Relaxed crystal structures

LuZnPO (P4/nmm), relaxed in r2SCAN:
{"group": "P4/nmm", "origin": 2, "cell": {"a": 3.825, "c": 8.581}, "sites": [["Lu", "2c", 0.25, 0.25, 0.375], ["Zn", "2a", 0.75, 0.25, 0], ["P", "2c", 0.25, 0.25, 0.8221], ["O", "2b", 0.75, 0.25, 0.5]]}

AcZnAsO (P4/nmm), relaxed in r2SCAN:
{"group": "P4/nmm", "origin": 2, "cell": {"a": 4.181, "c": 9.338}, "sites": [["Ac", "2c", 0.25, 0.25, 0.3608], ["Zn", "2a", 0.75, 0.25, 0], ["As", "2c", 0.25, 0.25, 0.8392], ["O", "2b", 0.75, 0.25, 0.5]]}
